Relaxed structures from a DFT study of P at the (10-11)[1-210] symmetric tilt grain boundary in hcp Ru

They can include metastable forms and reference structures, such as a clean host or a free molecule. Learned potentials proposed many of the starting structures, and made any amorphous part.

A bicrystal and its third vector (PRu139), relaxed in r2SCAN:
140
Lattice="6.7603 -4.8633 0 6.7603 4.8633 0 0 -0.0001 28.8215" pbc="T T T"
Ru 6.081 -2.67 0
Ru 8.787 -2.67 0
Ru 2.025 -0.427 0
Ru 4.73 -0.43 0
Ru 7.434 -0.431 0
Ru 10.138 -0.43 0
Ru 12.843 -0.427 0
Ru 4.732 2.195 0
Ru 7.434 2.194 0
Ru 10.136 2.195 0
Ru 7.434 -4.099 1.887
Ru 3.378 0.763 1.887
Ru 6.082 0.764 1.886
Ru 8.786 0.764 1.886
Ru 11.491 0.763 1.887
Ru 4.73 -1.523 2.277
Ru 7.434 -1.52 2.278
Ru 10.138 -1.523 2.277
Ru 6.082 3.339 2.274
Ru 8.787 3.339 2.274
Ru 6.081 -3.012 3.975
Ru 8.787 -3.012 3.975
Ru 4.731 1.851 3.977
Ru 7.434 1.853 3.978
Ru 10.137 1.851 3.977
Ru 0.674 -0.391 4.297
Ru 3.378 -0.394 4.295
Ru 6.082 -0.396 4.295
Ru 8.786 -0.396 4.295
Ru 11.491 -0.394 4.295
Ru 4.73 -1.879 6.02
Ru 7.434 -1.881 6.018
Ru 10.139 -1.879 6.02
Ru 6.082 2.984 6.015
Ru 8.786 2.984 6.015
Ru 6.081 -4.123 6.36
Ru 2.027 0.74 6.36
Ru 4.73 0.74 6.365
Ru 7.434 0.739 6.364
Ru 10.138 0.74 6.365
Ru 3.375 -0.751 8.072
Ru 6.082 -0.754 8.066
Ru 8.786 -0.754 8.066
Ru 11.493 -0.751 8.072
Ru 7.434 4.112 8.065
Ru 4.731 -2.995 8.412
Ru 7.434 -2.998 8.417
Ru 3.377 1.868 8.412
Ru 6.084 1.865 8.409
Ru 8.784 1.865 8.409
Ru 2.02 0.383 10.137
Ru 4.734 0.378 10.126
Ru 7.434 0.379 10.13
Ru 10.135 0.378 10.126
Ru 12.849 0.383 10.137
Ru 3.366 -1.857 10.463
Ru 6.088 -1.869 10.457
Ru 8.78 -1.869 10.457
Ru 4.742 3.006 10.463
Ru 7.434 2.99 10.458
Ru 4.724 -3.358 12.133
Ru 3.384 1.505 12.133
Ru 7.434 -3.372 12.244
Ru 6.08 1.511 12.151
Ru 8.789 1.511 12.151
Ru 2.053 -0.781 12.528
Ru 4.733 -0.773 12.517
Ru 10.135 -0.773 12.517
Ru 6.055 4.082 12.528
Ru 7.434 -0.79 12.551
Ru 3.372 -2.198 14.411
Ru 6.115 -2.208 14.411
Ru 8.753 -2.208 14.411
P 0.674 0.339 14.411
Ru 3.386 0.415 14.411
Ru 6.061 0.398 14.411
Ru 8.807 0.398 14.411
Ru 11.482 0.415 14.411
Ru 7.434 2.629 14.411
Ru 4.736 2.665 14.411
Ru 2.053 -0.781 16.294
Ru 4.733 -0.773 16.305
Ru 7.434 -0.79 16.27
Ru 10.135 -0.773 16.305
Ru 6.055 4.082 16.294
Ru 7.434 -3.372 16.578
Ru 4.724 -3.358 16.689
Ru 3.384 1.505 16.689
Ru 6.08 1.511 16.67
Ru 8.789 1.511 16.67
Ru 3.366 -1.857 18.358
Ru 6.088 -1.869 18.365
Ru 8.78 -1.869 18.365
Ru 4.742 3.006 18.358
Ru 7.434 2.99 18.364
Ru 2.02 0.383 18.684
Ru 4.734 0.378 18.696
Ru 7.434 0.379 18.692
Ru 10.135 0.378 18.696
Ru 12.849 0.383 18.684
Ru 4.731 -2.995 20.409
Ru 7.434 -2.998 20.405
Ru 3.377 1.868 20.409
Ru 6.084 1.864 20.413
Ru 8.784 1.864 20.413
Ru 3.375 -0.751 20.749
Ru 11.493 -0.751 20.749
Ru 6.082 -0.754 20.756
Ru 8.786 -0.754 20.756
Ru 7.434 4.112 20.757
Ru 6.081 -4.123 22.462
Ru 2.027 0.74 22.462
Ru 4.73 0.74 22.456
Ru 7.434 0.739 22.457
Ru 10.138 0.74 22.456
Ru 4.73 -1.879 22.802
Ru 7.434 -1.881 22.804
Ru 10.139 -1.879 22.802
Ru 6.082 2.984 22.806
Ru 8.786 2.984 22.806
Ru 0.674 -0.392 24.524
Ru 3.377 -0.394 24.526
Ru 6.082 -0.396 24.527
Ru 8.786 -0.396 24.527
Ru 11.491 -0.394 24.526
Ru 6.081 -3.012 24.847
Ru 8.787 -3.012 24.847
Ru 4.731 1.851 24.845
Ru 7.434 1.853 24.844
Ru 10.137 1.851 24.845
Ru 4.73 -1.523 26.545
Ru 7.434 -1.52 26.543
Ru 10.138 -1.523 26.545
Ru 6.082 3.339 26.547
Ru 8.787 3.339 26.547
Ru 7.434 -4.099 26.934
Ru 3.378 0.763 26.935
Ru 6.082 0.764 26.936
Ru 8.786 0.764 26.936
Ru 11.491 0.763 26.935

A bicrystal and its third vector (PRu83), relaxed in r2SCAN:
84
Lattice="4.0562 -4.8633 0 4.0562 4.8633 0 0 0 28.7926" pbc="T T T"
Ru 3.381 -2.663 0.001
Ru 2.028 -0.423 0.001
Ru 4.732 -0.42 0.001
Ru 7.436 -0.423 0.001
Ru 2.027 2.2 0.001
Ru 4.732 2.202 0.001
Ru 0.676 0.769 1.888
Ru 3.381 0.771 1.889
Ru 6.084 0.771 1.889
Ru 2.028 -1.515 2.278
Ru 4.732 -1.518 2.275
Ru 3.38 3.348 2.278
Ru 3.38 -3.005 3.976
Ru 2.029 1.858 3.976
Ru 4.732 1.858 3.978
Ru 0.676 -0.388 4.294
Ru 3.38 -0.39 4.299
Ru 6.085 -0.39 4.299
Ru 2.028 -1.874 6.017
Ru 4.732 -1.874 6.023
Ru 3.381 2.989 6.017
Ru 2.031 0.747 6.363
Ru 4.732 0.744 6.365
Ru 7.434 0.747 6.363
Ru 0.676 -0.745 8.069
Ru 3.379 -0.748 8.071
Ru 6.086 -0.748 8.071
Ru 4.732 -2.992 8.416
Ru 3.38 1.872 8.409
Ru 6.085 1.872 8.409
Ru 2.026 0.383 10.132
Ru 4.732 0.388 10.125
Ru 7.439 0.383 10.132
Ru 3.375 -1.859 10.471
Ru 6.089 -1.859 10.471
Ru 4.732 2.996 10.451
Ru 3.39 1.513 12.137
Ru 6.075 1.513 12.137
Ru 4.732 -3.379 12.238
Ru 2.058 -0.771 12.512
Ru 4.732 -0.8 12.533
Ru 7.406 -0.77 12.512
Ru 3.4 -2.217 14.398
Ru 6.064 -2.216 14.398
P 0.675 0.357 14.398
Ru 3.41 0.414 14.398
Ru 6.054 0.414 14.398
Ru 4.732 2.686 14.398
Ru 2.058 -0.771 16.284
Ru 4.732 -0.8 16.263
Ru 7.406 -0.771 16.284
Ru 4.732 -3.379 16.557
Ru 3.39 1.513 16.659
Ru 6.074 1.513 16.659
Ru 3.375 -1.859 18.324
Ru 6.089 -1.859 18.324
Ru 4.732 2.996 18.344
Ru 2.025 0.383 18.663
Ru 4.732 0.388 18.67
Ru 7.439 0.383 18.663
Ru 4.732 -2.992 20.38
Ru 3.379 1.872 20.386
Ru 6.085 1.872 20.386
Ru 0.676 -0.745 20.726
Ru 3.378 -0.748 20.724
Ru 6.086 -0.748 20.724
Ru 2.03 0.747 22.433
Ru 4.732 0.744 22.43
Ru 7.434 0.747 22.433
Ru 2.028 -1.874 22.778
Ru 4.732 -1.874 22.772
Ru 3.381 2.989 22.778
Ru 0.676 -0.388 24.502
Ru 3.38 -0.391 24.497
Ru 6.085 -0.39 24.497
Ru 3.38 -3.005 24.819
Ru 2.029 1.858 24.819
Ru 4.732 1.858 24.817
Ru 2.028 -1.515 26.518
Ru 4.732 -1.518 26.52
Ru 3.38 3.348 26.518
Ru 0.676 0.769 26.907
Ru 3.381 0.771 26.906
Ru 6.084 0.771 26.906

A bicrystal and its third vector (PRu27), relaxed in r2SCAN:
28
Lattice="2.7041 0 0 -1.352 4.8633 0 -0.0001 0.0003 28.5625" pbc="T T T"
Ru 2.025 2.19 0.001
Ru 0.673 4.433 0.001
Ru 0.673 0.766 1.888
Ru 0.673 3.342 2.278
Ru 2.025 1.854 3.976
Ru -0.679 4.472 4.297
Ru 0.673 2.988 6.023
Ru 2.025 0.745 6.363
Ru -0.679 4.12 8.065
Ru 0.673 1.874 8.416
Ru 2.025 0.38 10.129
Ru -0.679 3.016 10.462
Ru 0.673 1.514 12.133
Ru 0.673 4.102 12.565
P 0.674 0.408 14.282
Ru -0.679 2.488 14.282
Ru 0.673 4.103 16
Ru 0.673 1.515 16.432
Ru -0.679 3.016 18.102
Ru 2.025 0.38 18.436
Ru 0.673 1.875 20.149
Ru -0.679 4.121 20.5
Ru 2.025 0.745 22.201
Ru 0.673 2.988 22.541
Ru -0.679 4.472 24.268
Ru 2.025 1.854 24.588
Ru 0.673 3.343 26.287
Ru 0.673 0.766 26.676
